Relaxed point defects in InP (F-43m)

Each is one defect in a periodic cell, named by the atoms that it adds and removes. Nearby atoms may have rearranged, and its site needn't be the most stable one. Unless it was free, the lattice is the bulk crystal's, which may come from another functional.

As in place of one In atom (AsIn26P27), relaxed in r2SCAN+rVV10:
54
Lattice="-8.8286 0 8.8286 0 8.8286 8.8286 -8.8286 8.8286 0" pbc="T T T"
In -2.897 2.91 0.059
In -0.024 2.945 2.938
In -5.907 3.021 2.923
In -3.006 0.03 3.011
P -4.416 4.453 4.413
P -7.38 7.377 4.41
P -10.318 10.328 4.436
In -5.816 0.031 5.826
In -8.772 2.909 5.931
In -2.925 3.018 5.9
In -11.753 5.867 5.903
In -5.889 5.93 5.877
In -2.887 8.8 5.944
In -8.836 8.859 5.891
P -13.217 10.33 7.338
P -7.345 4.444 7.362
P -10.297 7.369 7.358
P -4.418 7.361 7.387
P -7.359 10.315 7.366
P -10.281 13.306 7.378
In -5.888 2.946 8.801
In -8.823 5.914 8.832
In -11.764 8.858 8.819
In -5.891 8.852 8.841
In -8.828 11.802 8.83
In -11.791 14.727 8.883
As -8.777 17.545 8.879
P -16.256 10.288 10.223
P -10.292 4.445 10.311
P -13.241 7.377 10.278
P -7.346 7.362 10.313
P -10.29 10.314 10.3
P -4.438 10.321 10.33
P -13.256 13.205 10.318
P -7.378 13.313 10.28
P -10.406 16.236 10.385
In -14.735 8.836 11.748
In -11.777 5.929 11.771
In -8.817 8.852 11.769
In -11.767 11.763 11.795
In -14.715 14.705 11.773
In -8.884 14.738 11.788
P -10.27 7.361 13.243
P -7.327 10.32 13.222
P -16.169 13.205 13.233
P -13.216 10.26 13.27
P -10.281 13.194 13.291
P -13.233 16.14 13.254
In -14.689 11.764 14.72
In -17.603 14.73 14.701
P -16.095 16.237 16.088
P -13.193 13.194 16.206
P -10.162 10.207 16.326
In -14.693 14.736 17.606

As in place of one In atom (AsIn26P27, charge -2), relaxed in r2SCAN+rVV10:
54
Lattice="-8.8286 0 8.8286 0 8.8286 8.8286 -8.8286 8.8286 0" pbc="T T T"
In -5.955 3.081 2.882
In -3.051 0.101 3.02
P -7.441 7.42 4.34
P -4.453 4.51 4.375
P -10.332 10.41 4.405
In -5.795 0.075 5.78
In -5.933 6.004 5.837
In -8.869 8.898 5.85
In -2.949 3.087 5.877
P -7.395 4.47 7.29
P -10.319 7.403 7.338
P -13.245 10.403 7.32
P -4.434 7.392 7.36
P -7.379 10.326 7.356
P -10.3 13.369 7.353
As -0.528 7.971 8.34
P -9.11 1.406 8.56
In -5.929 3.046 8.793
In -8.846 5.918 8.809
In -5.91 8.835 8.831
In -11.802 8.899 8.793
In -8.864 11.834 8.793
In -3.094 5.862 8.892
P -16.352 10.414 10.138
P -13.309 7.423 10.226
P -7.422 13.372 10.231
P -10.359 4.485 10.278
P -7.344 7.335 10.309
P -10.292 10.322 10.283
P -4.466 10.357 10.287
P -13.257 13.142 10.378
P -10.581 16.216 10.399
In -8.849 3.062 11.739
In -11.813 6.014 11.74
In -14.771 8.939 11.718
In -8.817 8.833 11.752
In -14.685 14.711 11.792
In -8.976 14.761 11.751
In -11.765 11.697 11.887
P -10.28 7.391 13.239
P -7.359 10.345 13.201
P -16.095 13.158 13.241
P -10.237 13.148 13.331
P -13.197 16.16 13.268
P -13.12 10.119 13.365
In -8.738 5.883 14.591
In -14.592 11.698 14.722
In -11.745 14.652 14.732
In -8.904 11.519 14.938
In -11.312 8.904 15.173
P -16.074 16.234 15.949
P -13.139 13.146 16.246
In -14.716 14.756 17.516
In -11.536 11.534 17.603

As in place of one In atom (AsIn26P27, charge -4), loosely relaxed in r2SCAN+rVV10:
54
Lattice="-8.8286 0 8.8286 0 8.8286 8.8286 -8.8286 8.8286 0" pbc="T T T"
In -3.058 0.169 2.946
P -4.432 4.499 4.394
P -7.39 7.429 4.37
P -10.311 10.413 4.381
In -5.875 0.146 5.776
In -8.863 8.903 5.847
In -2.937 3.043 5.89
In -5.88 6.01 5.876
In -9.121 2.823 6.338
P -7.372 4.516 7.321
P -10.324 7.415 7.332
P -7.366 10.346 7.35
P -13.271 10.406 7.34
P -10.304 13.335 7.348
P -4.379 7.428 7.368
In -11.309 2.824 8.536
In -8.816 5.969 8.837
In -11.809 8.9 8.797
In -5.837 8.909 8.844
In -8.847 11.843 8.814
As -8.89 16.253 8.799
In -6.036 2.975 8.859
In -3.012 5.907 8.881
P -16.526 10.22 9.956
P -4.366 10.495 10.197
P -10.331 4.519 10.286
P -13.286 7.429 10.272
P -7.332 7.439 10.323
P -10.304 10.342 10.295
P -13.3 13.175 10.318
P -7.401 13.374 10.258
P -10.6 16.108 10.559
In -8.79 2.984 11.621
In -14.867 9.008 11.62
In -5.945 11.878 11.718
In -5.872 5.908 11.775
In -11.775 6.013 11.78
In -8.808 8.907 11.824
In -8.936 14.733 11.841
In -11.811 11.763 11.852
P -16.151 13.179 13.188
P -13.247 16.258 13.229
P -10.281 7.424 13.285
P -13.176 10.156 13.31
P -7.451 10.484 13.299
P -10.278 13.166 13.334
In -8.758 5.909 14.649
In -14.625 11.763 14.681
In -11.796 14.712 14.684
In -11.39 9.026 15.092
P -15.948 16.129 15.924
P -13.144 13.172 16.21
P -9.454 9.587 17.044
In -14.645 14.733 17.55

As in place of one In atom (AsIn26P27, charge -3, atomic moments summing to 0.5 μB), loosely relaxed in r2SCAN+rVV10:
54
Lattice="-8.8286 0 8.8286 0 8.8286 8.8286 -8.8286 8.8286 0" pbc="T T T"
In -3.094 0.16 2.958
P -7.437 7.409 4.343
P -4.467 4.497 4.359
P -10.34 10.406 4.384
In -5.841 0.118 5.731
In -5.929 5.984 5.845
In -8.873 8.896 5.839
In -2.955 3.082 5.866
P -7.397 4.467 7.303
P -10.324 7.4 7.326
P -7.388 10.334 7.343
P -13.256 10.394 7.306
P -10.313 13.375 7.338
P -4.431 7.381 7.363
As -9.224 16.563 8.479
P -9.065 1.186 8.613
In -5.939 3.025 8.792
In -8.839 5.927 8.812
In -11.807 8.893 8.787
In -5.892 8.857 8.821
In -8.876 11.843 8.784
In -3.112 5.851 8.899
P -13.305 7.411 10.228
P -16.319 10.377 10.165
P -4.435 10.443 10.195
P -7.447 13.403 10.211
P -10.348 4.479 10.26
P -7.346 7.371 10.306
P -10.303 10.326 10.277
P -13.274 13.123 10.38
P -10.631 16.183 10.442
In -8.846 3.049 11.715
In -11.8 5.991 11.737
In -14.747 8.932 11.739
In -5.989 11.909 11.674
In -8.824 8.853 11.775
In -14.695 14.72 11.775
In -9.004 14.759 11.761
In -11.779 11.691 11.901
P -10.281 7.378 13.239
P -7.439 10.425 13.234
P -16.092 13.144 13.217
P -13.218 16.207 13.231
P -10.253 13.154 13.332
P -13.102 10.091 13.388
In -8.731 5.873 14.57
In -14.583 11.698 14.705
In -11.773 14.668 14.704
In -9.049 11.54 15.081
In -11.218 8.85 15.267
P -16.05 16.219 15.901
P -13.154 13.169 16.229
In -11.401 11.56 17.432
In -14.723 14.765 17.487

As in place of one In atom (AsIn26P27, charge -1, atomic moments summing to 0.5 μB), loosely relaxed in r2SCAN+rVV10:
54
Lattice="-8.8286 0 8.8286 0 8.8286 8.8286 -8.8286 8.8286 0" pbc="T T T"
As -8.46 8.369 0.359
In -5.918 3.026 2.913
In -8.884 5.918 2.97
P -4.424 4.466 4.404
P -7.372 7.387 4.416
P -10.335 10.334 4.41
In -2.935 3.021 5.889
In -5.898 5.933 5.889
In -8.851 8.869 5.876
P -7.371 4.429 7.338
P -10.313 7.37 7.343
P -13.241 10.338 7.324
P -4.413 7.388 7.362
P -7.37 10.33 7.353
P -10.296 13.325 7.363
In -5.922 2.946 8.803
In -14.68 5.912 8.779
In -8.838 5.9 8.819
In -11.778 8.868 8.808
In -5.892 8.863 8.83
In -8.838 11.825 8.819
In -2.981 5.925 8.877
P -10.317 4.427 10.286
P -13.235 7.384 10.287
P -7.364 7.371 10.295
P -16.193 10.277 10.282
P -10.303 10.331 10.29
P -4.441 10.36 10.291
P -13.267 13.209 10.301
P -7.382 13.327 10.276
P -10.428 16.198 10.42
In -8.851 2.94 11.731
In -11.762 5.931 11.763
In -5.902 5.878 11.758
In -14.698 8.857 11.784
In -8.828 8.863 11.768
In -3.033 8.874 11.794
In -11.778 11.783 11.8
P -10.293 7.388 13.25
P -7.367 10.36 13.222
P -16.188 13.208 13.221
P -13.258 16.167 13.231
P -13.195 10.271 13.292
P -10.283 13.205 13.288
In -5.859 8.879 14.628
In -8.779 5.926 14.685
In -14.687 11.783 14.709
In -11.781 14.701 14.705
In -11.66 8.89 14.828
In -8.883 11.698 14.806
P -16.054 16.199 16.067
P -13.195 13.202 16.202
P -10.078 10.125 16.412
In -11.682 11.696 17.606

As in place of one In atom (AsIn26P27, charge +1, atomic moments summing to 0.5 μB), relaxed in r2SCAN+rVV10:
54
Lattice="-8.8286 0 8.8286 0 8.8286 8.8286 -8.8286 8.8286 0" pbc="T T T"
In -2.934 2.938 0.049
In -0.045 2.947 2.942
In -5.892 2.969 2.936
In -8.823 5.889 2.95
In -2.953 5.897 2.949
In -5.896 8.803 2.933
In -2.972 0.035 2.97
P -4.414 4.415 4.414
P -7.368 7.36 4.421
P -10.304 10.301 4.43
In -5.858 0.035 5.857
In -8.78 2.938 5.893
In -2.938 2.967 5.89
In -11.765 5.887 5.892
In -5.88 5.896 5.874
In -0.01 5.886 5.875
In -8.83 8.837 5.897
In -2.929 8.792 5.9
In -5.885 11.77 5.889
P -7.356 4.435 7.357
P -10.301 7.358 7.356
P -4.425 7.358 7.367
P -13.226 10.301 7.353
P -7.357 10.303 7.358
P -10.29 13.25 7.366
In -5.887 2.947 8.782
In -14.706 5.889 8.836
In -8.83 5.906 8.827
In -2.955 5.885 8.817
In -11.759 8.837 8.827
In -5.899 8.836 8.829
In -8.829 11.769 8.828
As -8.818 17.617 8.839
P -16.265 10.25 10.219
P -10.299 4.435 10.302
P -13.235 7.361 10.291
P -7.357 7.357 10.3
P -10.299 10.303 10.3
P -4.432 10.3 10.305
P -13.252 13.228 10.304
P -7.367 13.252 10.291
P -10.306 16.241 10.294
In -5.892 5.89 11.764
In -8.828 8.836 11.758
In -11.77 11.77 11.771
P -10.289 7.358 13.233
P -13.238 10.289 13.248
P -7.352 10.3 13.225
P -16.18 13.228 13.234
P -13.242 16.165 13.244
P -10.299 13.224 13.258
P -13.228 13.225 16.188
P -16.188 16.242 16.183
P -10.205 10.225 16.282

As in place of one In atom (AsIn63P64, charge +2), relaxed in r2SCAN+rVV10:
128
Lattice="-11.7714 0 11.7714 0 11.7714 11.7714 -11.7714 11.7714 0" pbc="T T T"
In -5.886 5.888 0.008
In -2.945 2.947 0.056
In -8.827 8.828 0.06
In -2.942 0.059 2.943
In -0.057 2.948 2.946
In -11.712 8.826 2.947
In -8.825 11.716 2.948
In -5.894 2.951 2.953
In -8.817 5.874 2.955
In -2.953 5.896 2.953
In -5.876 8.817 2.955
P -4.413 4.411 4.414
P -7.355 7.353 4.417
P -10.3 10.302 4.437
P -13.236 13.239 4.435
In -5.885 0.005 5.886
In -8.818 2.951 5.876
In -2.953 2.952 5.896
In -11.763 5.887 5.885
In -5.885 5.882 5.887
In -0.008 5.888 5.886
In -14.712 8.835 5.89
In -8.817 8.816 5.898
In -2.954 8.817 5.875
In -11.769 11.772 5.916
In -5.887 11.762 5.886
In -8.832 14.716 5.892
P -7.358 4.411 7.359
P -10.303 7.359 7.362
P -4.414 7.354 7.357
P -13.246 10.297 7.362
P -7.36 10.302 7.361
P -16.183 13.239 7.36
P -10.295 13.247 7.363
P -13.239 16.182 7.36
In -8.828 0.059 8.828
In -11.715 2.948 8.825
In -5.876 2.952 8.82
In -14.713 5.894 8.83
In -8.818 5.895 8.819
In -2.953 5.875 8.819
In -17.655 8.835 8.832
In -11.769 8.834 8.833
In -5.896 8.817 8.818
In -0.058 8.829 8.827
In -2.947 11.717 8.824
In -14.711 11.775 8.833
In -8.833 11.77 8.833
In -11.774 14.711 8.833
In -5.892 14.716 8.831
In -8.833 17.656 8.833
P -10.306 4.434 10.305
P -13.248 7.363 10.296
P -7.36 7.359 10.303
P -16.182 10.297 10.298
P -10.301 10.301 10.301
P -4.434 10.303 10.301
P -19.109 13.239 10.307
P -13.242 13.241 10.302
P -7.361 13.247 10.295
P -16.183 16.182 10.304
P -10.296 16.181 10.297
P -13.239 19.108 10.303
In -8.827 2.947 11.715
In -2.944 8.828 11.713
As -11.772 0.004 11.772
In -11.772 5.92 11.771
In -5.885 5.888 11.765
In -14.711 8.834 11.774
In -8.832 8.834 11.769
In -17.629 11.772 11.774
In -11.772 11.773 11.771
In -5.915 11.772 11.769
In -14.71 14.711 11.769
In -8.833 14.711 11.774
In -11.771 17.63 11.772
P -22.167 13.144 13.148
P -13.143 22.166 13.146
P -13.238 4.435 13.238
P -16.183 7.359 13.24
P -10.295 7.363 13.247
P -19.108 10.302 13.244
P -13.242 10.301 13.242
P -7.361 10.297 13.245
P -16.181 13.247 13.248
P -10.3 13.241 13.242
P -4.433 13.238 13.236
P -19.148 16.167 13.244
P -13.246 16.181 13.247
P -7.359 16.181 13.24
P -10.302 19.106 13.243
P -16.163 19.151 13.243
In -8.831 5.893 14.713
In -11.774 8.834 14.71
In -5.888 8.835 14.711
In -14.711 11.77 14.71
In -8.832 11.775 14.71
In -17.652 14.715 14.711
In -11.769 14.711 14.71
In -14.711 17.655 14.71
P -13.24 7.359 16.183
P -16.183 10.302 16.183
P -10.297 10.297 16.181
P -19.148 13.246 16.168
P -13.248 13.247 16.181
P -7.358 13.238 16.184
P -22.07 16.167 16.167
P -16.188 16.191 16.187
P -10.303 16.181 16.184
P -19.127 19.131 16.187
P -13.243 19.15 16.165
P -16.163 22.073 16.164
In -11.774 11.772 17.627
In -14.712 14.716 17.65
In -8.832 8.835 17.654
In -17.658 17.662 17.657
P -13.242 10.303 19.108
P -16.168 13.246 19.147
P -10.306 13.239 19.109
P -19.128 16.191 19.128
P -13.245 16.168 19.147
P -16.189 19.13 19.127
P -22.072 19.151 19.151
P -19.15 22.073 19.151
P -16.167 16.167 22.07
P -19.151 19.151 22.073
P -13.146 13.145 22.167
P -22.169 22.167 22.172
